Relaxed structures: In0.1875Al0.125Ga0.6875As/Al0.25Ga0.75As0.5625Sb0.4375 on GaAs(001)

Each layer is strained to the substrate's lattice, and an alloy is one quasirandom cell.

Bulk Al0.25Ga0.75As0.5625Sb0.4375, strained in its (001) plane (4 Al, 9 As, 12 Ga and 7 Sb atoms), relaxed in r2SCAN+rVV10:
32
Lattice="7.9917 0 0 0 7.9917 0 0 0 12.0827" pbc="T T T"
Al 4.112 0.113 0.752
Ga 4.019 3.905 0.825
Ga 7.983 3.993 0.933
Al 7.858 7.985 0.881
Sb 2.03 0.024 2.317
As 5.942 0.035 2.345
As 2.036 3.951 2.314
As 5.967 3.965 2.312
Ga 5.903 5.981 3.687
Ga 5.988 2.015 3.791
Ga 2.108 5.893 3.794
Al 1.997 2.089 3.906
As 4.035 2.016 5.262
As 7.944 2.014 5.266
As 4.05 5.976 5.255
Sb 7.959 5.978 5.269
Al 4.093 0.003 6.66
Ga 4.089 3.996 6.688
Ga 7.903 0.107 6.783
Ga 7.884 3.89 6.797
As 5.952 0.034 8.248
As 5.951 3.961 8.239
Sb 2.032 0.041 8.266
Sb 2.023 3.958 8.264
Ga 5.985 5.973 9.612
Ga 5.908 2.02 9.727
Ga 1.984 5.994 9.82
Ga 2.113 2 9.939
As 4.071 2.02 11.348
Sb 4.049 5.98 11.333
Sb 7.92 5.973 11.341
Sb 7.948 2.011 11.351

A superlattice of the two layers (9 Al, 39 As, 34 Ga, 5 In and 9 Sb atoms), relaxed in r2SCAN:
96
Lattice="7.9917 0 0 0 7.9917 0 0 0 35.5667" pbc="T T T"
In 3.99 -0.001 0.673
Ga 7.968 3.942 0.738
Ga 4.014 3.993 0.709
In 0.006 0.083 0.75
As 1.988 3.981 2.142
As 5.997 3.981 2.176
As 5.973 0.011 2.344
As 2.019 0.012 2.353
Ga 1.975 5.938 3.647
Ga 5.993 2.042 3.685
Ga 1.996 2.053 3.676
Ga 6.01 5.947 3.654
As 3.991 5.89 5.03
As 0.001 2.004 5.121
As 3.992 2.101 5.068
As 7.989 5.985 5.114
Ga 7.991 3.997 6.541
Ga 3.994 4.006 6.555
In 3.99 7.98 6.568
Al 7.99 7.987 6.565
As 1.993 3.99 7.964
As 5.996 3.998 7.964
As 1.895 7.986 8.101
As 6.087 7.989 8.1
Al 1.98 2.038 9.444
Ga 1.98 5.939 9.445
Ga 6.008 2.048 9.451
Ga 6.008 5.942 9.45
As 3.989 2.084 10.84
As 3.992 5.91 10.844
As 0.004 2.103 10.876
As 0.001 5.889 10.875
In 4 0.002 12.394
Ga 0.005 3.998 12.398
Ga 3.989 3.996 12.362
In 7.987 7.989 12.394
As 2.003 3.999 13.834
As 5.986 3.999 13.8
As 1.996 7.988 14.024
As 5.995 7.988 14.032
Ga 1.992 2.044 15.335
Ga 6.001 2.069 15.314
Ga 5.989 5.921 15.326
Ga 2.002 5.947 15.35
As 4.008 2.043 16.73
As 7.982 2.045 16.762
As 4.008 5.944 16.768
As 7.978 5.942 16.761
Al 4.079 0.017 18.093
Al 7.901 7.987 18.115
Ga 3.99 3.972 18.227
Ga 0.007 3.997 18.253
As 5.979 0.018 19.61
As 5.983 3.981 19.643
Sb 2.006 0.015 19.658
As 2.013 3.968 19.692
Ga 5.94 5.996 21.017
Ga 5.992 2 21.086
Al 1.996 2.082 21.243
Ga 2.091 5.906 21.159
As 4.047 2.011 22.583
As 7.937 2.01 22.596
As 4.067 5.981 22.577
Sb 7.959 5.985 22.639
Al 4.096 0.003 23.992
Ga 4.092 3.996 24.019
Ga 7.899 0.117 24.132
Ga 7.882 3.881 24.141
Sb 2.037 0.043 25.605
As 5.949 0.035 25.588
Sb 2.026 3.955 25.613
As 5.948 3.957 25.586
Ga 5.986 5.977 26.955
Ga 5.914 2.012 27.073
Ga 1.983 6.001 27.17
Ga 2.119 1.993 27.292
As 4.083 2.005 28.696
Sb 7.948 1.995 28.707
Sb 4.054 5.993 28.683
Sb 7.914 5.99 28.697
Al 4.122 0.116 30.212
Ga 4.031 3.901 30.231
Ga 7.976 3.994 30.349
Al 7.843 7.987 30.355
As 2.044 3.944 31.693
As 5.961 3.964 31.74
Sb 2.035 0.032 31.772
As 5.931 0.043 31.846
Ga 2.127 5.86 33.19
Ga 5.882 5.953 33.158
Al 2.001 2.129 33.328
Ga 5.986 2.055 33.28
As 4.003 2.112 34.726
As 7.98 2.111 34.711
As 4.012 5.88 34.715
Sb 7.991 5.915 34.654
